Relaxed crystal structures

CoCrO4H2 (P-3m1), relaxed in r2SCAN+rVV10:
{"group": "P-3m1", "cell": {"a": 2.895, "c": 8.732}, "sites": [["Cr", "1a", 0, 0, 0], ["Co", "1b", 0, 0, 0.5], ["O", "2d", "1/3", "2/3", 0.119], ["O", "2d", "1/3", "2/3", 0.3932], ["H", "2d", "1/3", "2/3", 0.2575]]}

Be3CrO5H (P-3m1), relaxed in r2SCAN+rVV10:
{"group": "P-3m1", "cell": {"a": 2.774, "c": 22.104}, "sites": [["H", "1a", 0, 0, 0], ["O", "2c", 0, 0, 0.055], ["Be", "2d", "1/3", "2/3", 0.0775], ["O", "2d", "1/3", "2/3", 0.151], ["Cr", "2d", "1/3", "2/3", 0.799], ["O", "2c", 0, 0, 0.2511], ["Be", "2c", 0, 0, 0.3246], ["O", "2d", "1/3", "2/3", 0.652], ["Be", "2d", "1/3", "2/3", 0.578], ["O", "2c", 0, 0, 0.445], ["H", "1b", 0, 0, 0.5]]}

Be2CrO4H (R-3m), relaxed in r2SCAN+rVV10:
{"group": "R-3m", "cell": {"a": 2.796, "c": 26.58}, "sites": [["Cr", "3a", 0, 0, 0], ["O", "6c", 0, 0, 0.2921], ["Be", "6c", 0, 0, 0.231], ["O", "6c", 0, 0, 0.4542], ["H", "3b", 0, 0, 0.5]]}

Mn2ScO4H (P2/c), relaxed in r2SCAN+rVV10:
{"group": "P2/c", "cell": {"a": 9.985, "b": 3.224, "c": 5.612, "beta": 90.29}, "sites": [["Mn", "4g", 0.3052, 0.2189, 0.4163], ["Sc", "2e", 0, 0.7495, 0.25], ["O", "4g", 0.103, 0.2501, 0.4178], ["O", "4g", 0.3794, 0.2742, 0.7501], ["H", "2f", 0.5, 0.7246, 0.25]]}

Mn3ScO5H (C2/m), relaxed in r2SCAN+rVV10:
{"group": "C2/m", "cell": {"a": 5.56, "b": 3.274, "c": 25.429, "beta": 90.1}, "sites": [["Mn", "4i", 0.3135, 0, 0.2277], ["Mn", "4i", 0.3289, 0, 0.6638], ["Mn", "4i", 0.3293, 0, 0.8806], ["Sc", "2a", 0, 0, 0], ["Sc", "2c", 0, 0, 0.5], ["O", "4i", 0.3338, 0, 0.4599], ["O", "4i", 0.3339, 0, 0.9597], ["O", "4i", 0.3346, 0, 0.1485], ["O", "4i", 0.338, 0, 0.3652], ["O", "4i", 0.3497, 0, 0.7432], ["H", "4i", 0.3356, 0, 0.412]]}

Mn3ScO5H (P-3m1), relaxed in r2SCAN+rVV10:
{"group": "P-3m1", "cell": {"a": 3.249, "c": 25.309}, "sites": [["Sc", "1a", 0, 0, 0], ["O", "2d", "1/3", "2/3", 0.0402], ["H", "2d", "1/3", "2/3", 0.0884], ["O", "2d", "1/3", "2/3", 0.1354], ["Mn", "2d", "1/3", "2/3", 0.8356], ["O", "2d", "1/3", "2/3", 0.7561], ["Mn", "2c", 0, 0, 0.2721], ["O", "2c", 0, 0, 0.3516], ["Mn", "2d", "1/3", "2/3", 0.3798], ["O", "2d", "1/3", "2/3", 0.4596], ["Sc", "1b", 0, 0, 0.5]]}

AlCrO2(OH)2 (P3m1), relaxed in r2SCAN+rVV10:
{"group": "P3m1", "cell": {"a": 2.9, "c": 8.959}, "sites": [["Cr", "1a", 0, 0, 0], ["O", "1b", "1/3", "2/3", 0.1205], ["H", "1b", "1/3", "2/3", 0.237], ["O", "1b", "1/3", "2/3", 0.399], ["Al", "1a", 0, 0, 0.4958], ["O", "1c", "2/3", "1/3", 0.6102], ["H", "1c", "2/3", "1/3", 0.7262], ["O", "1c", "2/3", "1/3", 0.8891]]}
